Relaxed point defects in N2Be13C5 (C2)

Each is one defect in a periodic cell, named by the atoms that it adds and removes. Nearby atoms may have rearranged, and its site needn't be the most stable one. Unless it was free, the lattice is the bulk crystal's, which may come from another functional.

One interstitial H atom (Be104C40HN16, charge +1), loosely relaxed in HSE06:
161
Lattice="0 -8.5169 0 -8.5169 0 0.0003 2.1286 0 -14.8725" pbc="T T T"
N -6.297 -2.164 -14.82
H -5.82 -1.613 -14.068
Be -5.44 -7.577 -13.98
Be -3.064 -5.225 -13.977
Be -1.191 -3.311 -13.973
Be 0.997 -0.827 -13.888
Be -3.187 -7.472 -13.845
Be -0.962 -7.318 -13.813
Be 0.942 -5.459 -13.814
Be -5.349 -5.37 -13.842
Be -5.081 -3.254 -13.753
Be 1.072 -3.217 -13.834
Be -3.327 -1.191 -13.817
Be -1.136 -1.062 -13.843
C 0 -2.115 -12.854
C -4.264 -6.402 -12.844
C -6.376 -4.266 -12.798
C -2.142 -0.006 -12.79
N -0.002 -6.388 -12.686
N -2.127 -4.258 -12.74
N -4.263 -2.149 -12.688
N -6.404 -0.013 -12.744
Be -5.331 -7.46 -11.763
Be 1.059 -7.455 -11.838
Be -3.19 -5.325 -11.765
Be -1.069 -5.318 -11.85
Be -3.185 -3.206 -11.835
Be -1.07 -3.195 -11.764
Be -5.331 -1.071 -11.825
Be -3.207 -7.454 -11.738
Be -1.072 -7.454 -11.693
Be -5.314 -5.338 -11.73
Be 1.069 -5.327 -11.693
Be -5.331 -3.201 -11.671
Be 1.062 -3.189 -11.732
Be -3.192 -1.067 -11.691
Be -1.066 -1.065 -11.731
Be 1.063 -1.069 -11.735
C 0.009 -8.516 -10.68
C -6.391 -6.403 -10.684
C -2.131 -6.38 -10.685
C -4.249 -4.261 -10.68
C -0.007 -4.258 -10.689
C -6.388 -2.121 -10.677
C -2.132 -2.141 -10.683
C -4.277 -0.01 -10.686
Be -5.329 -7.459 -9.595
Be -3.199 -7.451 -9.598
Be 1.066 -7.455 -9.609
Be -1.063 -7.447 -9.58
Be -5.32 -5.329 -9.592
Be -3.19 -5.322 -9.595
Be -1.068 -5.32 -9.618
Be 1.06 -5.328 -9.582
Be -5.318 -3.193 -9.57
Be -3.191 -3.199 -9.61
Be -1.068 -3.198 -9.597
Be 1.061 -3.192 -9.593
Be -5.327 -1.064 -9.606
Be -3.201 -1.072 -9.58
Be -1.064 -1.067 -9.593
Be 1.066 -1.061 -9.585
C -4.259 -6.39 -8.52
C -0.001 -6.386 -8.52
C -6.388 -4.259 -8.521
C -2.128 -4.258 -8.519
C -4.259 -2.13 -8.517
C 0 -2.129 -8.519
C -6.389 0 -8.515
C -2.132 0 -8.523
Be -5.325 -7.451 -7.443
Be -3.194 -7.45 -7.437
Be -1.063 -7.45 -7.435
Be 1.064 -7.452 -7.437
Be -5.322 -5.322 -7.429
Be -3.194 -5.321 -7.439
Be -1.066 -5.322 -7.444
Be 1.065 -5.323 -7.439
Be -5.321 -3.193 -7.43
Be -3.194 -3.195 -7.436
Be -1.067 -3.192 -7.447
Be 1.064 -3.191 -7.436
Be -5.325 -1.064 -7.44
Be -3.194 -1.066 -7.439
Be -1.064 -1.062 -7.431
Be 1.064 -1.06 -7.439
C -4.257 -8.515 -6.354
C -0.001 -8.513 -6.359
C -6.388 -6.384 -6.358
C -2.129 -6.386 -6.355
C -4.259 -4.257 -6.357
C 0 -4.256 -6.356
C -6.388 -2.127 -6.356
C -2.129 -2.126 -6.36
Be -1.062 -7.452 -5.277
Be -7.454 -7.449 -5.267
Be -5.327 -7.444 -5.295
Be -3.191 -7.447 -5.279
Be -7.448 -5.322 -5.291
Be -5.32 -5.317 -5.26
Be -3.198 -5.317 -5.279
Be -1.067 -5.321 -5.284
Be -7.448 -3.188 -5.282
Be -5.319 -3.195 -5.276
Be -3.196 -3.193 -5.267
Be -1.068 -3.185 -5.303
Be -7.456 -1.055 -5.291
Be -5.324 -1.064 -5.285
Be -3.188 -1.067 -5.293
Be -1.062 -1.057 -5.265
C -6.396 -8.51 -4.198
C -4.258 -6.373 -4.189
C 0.002 -6.387 -4.189
C -6.38 -4.253 -4.186
C -2.138 -4.251 -4.192
C -4.254 -2.136 -4.193
C -0.001 -2.114 -4.198
C -2.116 0 -4.188
Be -5.318 -7.45 -3.188
Be -7.454 -5.311 -3.182
Be -1.055 -3.186 -3.205
Be -7.451 -1.059 -3.156
Be -3.197 -1.058 -3.187
Be -3.186 -7.445 -3.135
Be -1.059 -7.449 -3.12
Be -3.195 -5.317 -3.118
Be -1.075 -5.321 -3.137
Be -7.448 -3.177 -3.135
Be -5.321 -3.187 -3.121
Be -5.323 -1.063 -3.143
Be -7.454 -7.446 -3.034
Be -5.318 -5.313 -3.021
Be -3.202 -3.196 -3.032
Be -1.056 -1.057 -3.024
N -6.389 -6.382 -2.193
N -2.127 -2.13 -2.185
C -4.255 -8.515 -2.082
N 0.006 -8.509 -2.144
N -4.255 -4.254 -2.131
C -0.01 -4.229 -2.057
C -2.125 -6.385 -2.019
C -6.386 -2.116 -2.033
Be -5.442 -7.321 -1.066
Be -7.316 -5.457 -1.056
Be -1.294 -3.161 -1.119
Be -3.073 -1.185 -1.061
Be -3.214 -7.461 -1.032
Be -1.035 -5.332 -1.03
Be -7.424 -3.203 -1.024
Be -5.294 -1.054 -1.038
Be -7.502 -0.877 -1.015
Be -0.951 -7.567 -0.906
Be -3.315 -5.217 -0.906
Be -5.175 -3.316 -0.904
N -2.231 -8.505 0.001
N -4.262 -6.463 -0.002
N 0 -6.325 -0.004
N -6.442 -4.287 -0.006
N -2.044 -4.245 -0.002
N -4.265 -2.057 -0.002
N -6.319 -0.002 -0.013

One interstitial H atom (Be104C40HN16, atomic moments summing to 0.6 μB), loosely relaxed in HSE06:
161
Lattice="0 -8.5169 0 -8.5169 0 0.0003 2.1286 0 -14.8725" pbc="T T T"
N -0.089 -8.505 -14.868
N -6.289 -2.183 -14.83
Be -2.925 -5.092 -14.1
Be -1.32 -3.457 -14.095
H -5.853 -1.569 -14.114
Be -5.435 -7.569 -13.967
Be 0.981 -0.81 -13.85
Be -3.193 -7.442 -13.838
Be -0.966 -7.342 -13.817
Be 0.967 -5.452 -13.817
Be -5.314 -5.37 -13.838
Be -5.122 -3.239 -13.773
Be 1.047 -3.207 -13.823
Be -3.325 -1.173 -13.825
Be -1.135 -1.099 -13.832
C -4.294 -6.433 -12.813
C -6.377 -4.267 -12.785
C 0.029 -2.083 -12.822
C -2.143 -0.007 -12.781
N -0.004 -6.387 -12.685
N -2.128 -4.262 -12.697
N -4.262 -2.149 -12.687
N -6.405 -0.012 -12.729
Be -5.342 -7.47 -11.753
Be 1.055 -7.449 -11.83
Be -3.197 -5.335 -11.8
Be -1.069 -5.319 -11.833
Be -3.186 -3.208 -11.822
Be -1.064 -3.188 -11.799
Be -5.327 -1.077 -11.821
Be -3.219 -7.459 -11.736
Be -1.079 -7.455 -11.693
Be -5.317 -5.35 -11.729
Be 1.068 -5.321 -11.694
Be -5.33 -3.208 -11.675
Be 1.065 -3.178 -11.73
Be -3.188 -1.069 -11.692
Be -1.056 -1.063 -11.727
Be 1.073 -1.06 -11.72
C 0.007 -8.51 -10.666
C -6.398 -6.403 -10.669
C -2.133 -6.384 -10.68
C -4.252 -4.263 -10.675
C -0.005 -4.256 -10.684
C -6.383 -2.123 -10.664
C -2.13 -2.139 -10.678
C -4.277 -0.017 -10.672
Be -5.332 -7.461 -9.592
Be -3.199 -7.454 -9.598
Be 1.062 -7.453 -9.605
Be -1.064 -7.448 -9.579
Be -5.322 -5.329 -9.593
Be -3.192 -5.323 -9.606
Be -1.07 -5.319 -9.617
Be 1.059 -5.328 -9.581
Be -5.318 -3.193 -9.57
Be -3.19 -3.202 -9.61
Be -1.068 -3.197 -9.609
Be 1.062 -3.194 -9.593
Be -5.325 -1.067 -9.602
Be -3.201 -1.073 -9.58
Be -1.065 -1.066 -9.593
Be 1.067 -1.06 -9.58
C -4.26 -6.39 -8.518
C -0.003 -6.384 -8.515
C -6.389 -4.259 -8.516
C -2.129 -4.259 -8.518
C -4.258 -2.132 -8.512
C -0.001 -2.129 -8.518
C -6.389 0 -8.51
C -2.132 0 -8.518
Be -1.067 -3.193 -7.45
Be -5.325 -7.451 -7.442
Be -3.195 -7.451 -7.436
Be 1.063 -7.45 -7.435
Be -1.064 -7.45 -7.434
Be -5.322 -5.322 -7.429
Be -3.194 -5.322 -7.44
Be -1.067 -5.321 -7.443
Be 1.064 -5.322 -7.438
Be -5.321 -3.194 -7.428
Be -3.194 -3.196 -7.436
Be 1.064 -3.191 -7.436
Be -5.325 -1.064 -7.438
Be -3.194 -1.067 -7.438
Be -1.065 -1.063 -7.432
Be 1.064 -1.06 -7.438
C -4.257 -8.515 -6.357
C -0.002 -8.512 -6.363
C -6.387 -6.382 -6.361
C -2.13 -6.386 -6.357
C -4.259 -4.257 -6.358
C 0 -4.255 -6.359
C -6.388 -2.127 -6.357
C -2.13 -2.128 -6.364
Be -1.061 -7.452 -5.277
Be -7.453 -7.446 -5.269
Be -5.327 -7.444 -5.294
Be -3.192 -7.448 -5.279
Be -7.448 -5.321 -5.29
Be -5.319 -5.316 -5.261
Be -3.197 -5.317 -5.271
Be -1.066 -5.321 -5.283
Be -7.45 -3.189 -5.282
Be -5.319 -3.194 -5.266
Be -3.197 -3.194 -5.267
Be -1.069 -3.185 -5.302
Be -7.457 -1.055 -5.293
Be -5.323 -1.063 -5.284
Be -3.188 -1.066 -5.291
Be -1.064 -1.059 -5.268
C -6.396 -8.504 -4.21
C -4.257 -6.376 -4.196
C 0.006 -6.387 -4.198
C -6.382 -4.252 -4.193
C -2.134 -4.253 -4.198
C -4.255 -2.132 -4.199
C -0.007 -2.114 -4.21
C -2.117 -0.003 -4.199
Be -5.315 -7.449 -3.185
Be -7.454 -5.306 -3.179
Be -1.055 -3.191 -3.202
Be -7.46 -1.051 -3.165
Be -3.201 -1.057 -3.183
Be -1.052 -7.455 -3.123
Be -3.178 -7.446 -3.134
Be -3.191 -5.323 -3.093
Be -1.072 -5.328 -3.134
Be -7.45 -3.166 -3.138
Be -5.326 -3.18 -3.091
Be -5.332 -1.059 -3.145
Be -7.451 -7.443 -3.037
Be -5.318 -5.314 -3.038
Be -3.199 -3.196 -3.047
Be -1.06 -1.059 -3.027
N 0.005 -8.51 -2.155
N -6.387 -6.383 -2.191
N -4.255 -4.254 -2.179
N -2.127 -2.13 -2.182
C -4.255 -8.514 -2.091
C -0.004 -4.23 -2.069
C -6.412 -2.086 -2.07
C -2.106 -6.403 -2.044
Be -5.44 -7.347 -1.057
Be -7.334 -5.458 -1.05
Be -1.258 -3.15 -1.108
Be -3.076 -1.165 -1.051
Be -3.209 -7.437 -1.033
Be -1.057 -5.33 -1.031
Be -7.382 -3.204 -1.037
Be -5.297 -1.087 -1.046
Be -7.493 -0.884 -1.034
Be -0.952 -7.561 -0.915
Be -3.422 -5.105 -0.812
Be -5.042 -3.458 -0.791
N -4.264 -6.498 -0.001
N -8.515 -6.331 -0.003
N -6.471 -4.293 -0.004
N -2.005 -4.242 0
N -4.263 -2.032 -0.005
N -6.33 -0.007 -0.011

One interstitial H atom (Be104C40HN16, charge -1), loosely relaxed in HSE06:
161
Lattice="0 -8.5169 0 -8.5169 0 0.0003 2.1286 0 -14.8725" pbc="T T T"
Be -2.987 -5.119 -14.059
Be -1.27 -3.404 -14.059
Be -5.438 -7.566 -13.975
Be 1.178 -0.951 -13.975
Be -3.186 -7.454 -13.835
Be -0.949 -7.348 -13.822
Be 0.96 -5.44 -13.821
Be -5.322 -5.315 -13.834
Be 1.064 -3.202 -13.834
Be -5.218 -3.078 -13.82
Be -3.31 -1.17 -13.821
Be -1.074 -1.066 -13.835
C -4.28 -6.41 -12.818
C -6.388 -4.259 -12.771
C 0.021 -2.107 -12.817
C -2.129 0 -12.771
N -0.005 -6.383 -12.678
N -2.129 -4.258 -12.651
N -4.253 -2.134 -12.678
N -6.388 0 -12.722
Be -5.333 -7.463 -11.76
Be 1.064 -7.452 -11.849
Be -3.194 -5.324 -11.781
Be -1.071 -5.317 -11.822
Be -3.187 -3.201 -11.821
Be -1.063 -3.193 -11.78
Be -5.323 -1.065 -11.85
Be 1.075 -1.054 -11.759
Be -1.072 -7.453 -11.693
Be -3.206 -7.448 -11.734
Be -5.318 -5.336 -11.733
Be 1.065 -5.316 -11.694
Be -5.323 -3.201 -11.694
Be 1.06 -3.181 -11.734
Be -3.186 -1.064 -11.694
Be -1.052 -1.069 -11.733
C 0.012 -8.51 -10.667
C -6.394 -6.399 -10.668
C -2.129 -6.382 -10.665
C -4.253 -4.258 -10.665
C -0.005 -4.258 -10.665
C -6.381 -2.118 -10.667
C -2.129 -2.135 -10.665
C -4.269 -0.007 -10.668
Be -5.327 -7.457 -9.596
Be -3.196 -7.451 -9.596
Be 1.066 -7.453 -9.612
Be -1.061 -7.447 -9.579
Be -5.321 -5.325 -9.595
Be -3.191 -5.32 -9.599
Be -1.068 -5.32 -9.61
Be 1.06 -5.326 -9.581
Be -5.318 -3.19 -9.579
Be -3.19 -3.198 -9.609
Be -1.067 -3.196 -9.6
Be 1.064 -3.191 -9.596
Be -5.324 -1.063 -9.613
Be -3.197 -1.069 -9.581
Be -1.062 -1.066 -9.595
Be 1.07 -1.06 -9.594
C -4.258 -6.388 -8.513
C -0.001 -6.386 -8.51
C -6.388 -4.258 -8.513
C -2.129 -4.259 -8.512
C -4.258 -2.13 -8.51
C 0.001 -2.128 -8.513
C -6.388 0 -8.511
C -2.129 0 -8.513
Be -5.325 -7.452 -7.444
Be -3.194 -7.451 -7.434
Be -1.063 -7.452 -7.431
Be 1.064 -7.453 -7.434
Be -5.321 -5.322 -7.43
Be -3.194 -5.321 -7.438
Be -1.067 -5.322 -7.439
Be 1.065 -5.324 -7.438
Be -5.321 -3.194 -7.431
Be -3.194 -3.197 -7.435
Be -1.067 -3.194 -7.445
Be 1.065 -3.192 -7.435
Be -5.325 -1.064 -7.44
Be -3.194 -1.067 -7.437
Be -1.063 -1.064 -7.429
Be 1.065 -1.062 -7.437
C -6.387 -6.386 -6.362
C -2.13 -6.387 -6.357
C -4.259 -4.259 -6.359
C 0 -4.258 -6.359
C -6.388 -2.129 -6.356
C -2.13 -2.13 -6.362
C -4.259 0 -6.358
C -0.001 0.001 -6.36
Be -7.454 -7.453 -5.263
Be -3.192 -7.451 -5.278
Be -1.061 -7.456 -5.273
Be -5.327 -7.447 -5.291
Be -7.448 -5.326 -5.289
Be -5.32 -5.319 -5.263
Be -3.197 -5.319 -5.271
Be -1.066 -5.325 -5.28
Be -7.452 -3.191 -5.278
Be -5.321 -3.196 -5.269
Be -3.197 -3.197 -5.265
Be -1.07 -3.19 -5.291
Be -7.458 -1.059 -5.274
Be -5.326 -1.065 -5.28
Be -3.191 -1.068 -5.289
Be -1.064 -1.063 -5.261
C -6.4 -8.509 -4.203
C -4.259 -6.383 -4.205
C 0.006 -6.398 -4.203
C -6.384 -4.258 -4.205
C -2.134 -4.257 -4.206
C -4.258 -2.133 -4.205
C -0.007 -2.117 -4.203
C -2.119 -0.006 -4.202
Be -5.316 -7.454 -3.182
Be -7.455 -5.315 -3.181
Be -1.062 -3.201 -3.182
Be -3.202 -1.062 -3.181
Be -1.057 -7.459 -3.114
Be -3.183 -7.447 -3.134
Be -3.193 -5.323 -3.101
Be -1.07 -5.334 -3.135
Be -7.448 -3.181 -3.134
Be -5.324 -3.192 -3.098
Be -7.46 -1.056 -3.115
Be -5.336 -1.068 -3.135
Be -7.453 -7.452 -3.017
Be -5.315 -5.315 -3.045
Be -3.202 -3.201 -3.046
Be -1.064 -1.063 -3.017
N -6.382 -6.381 -2.194
N -4.257 -4.258 -2.21
N -2.136 -2.135 -2.195
N 0 -8.516 -2.147
C 0 -4.258 -2.099
C -4.259 0.001 -2.099
C -2.113 -6.404 -2.048
C -6.406 -2.11 -2.049
Be -7.348 -5.446 -1.05
Be -1.167 -3.071 -1.051
Be -3.072 -1.169 -1.05
Be -3.206 -7.452 -1.035
Be -5.446 -7.349 -1.05
Be -1.065 -5.312 -1.037
Be -7.45 -3.205 -1.036
Be -5.312 -1.066 -1.036
Be -0.95 -7.566 -0.895
Be -7.566 -0.952 -0.896
Be -3.396 -5.119 -0.82
Be -5.115 -3.4 -0.814
N -2.194 -8.516 0
N -4.264 -6.527 -0.003
N -0.002 -6.321 0
N -6.526 -4.263 -0.003
H -4.259 -4.26 -0.001
N -1.988 -4.253 -0.003
N -8.515 -2.195 0.001
N -4.254 -1.992 -0.003
N -6.323 -0.002 0.001
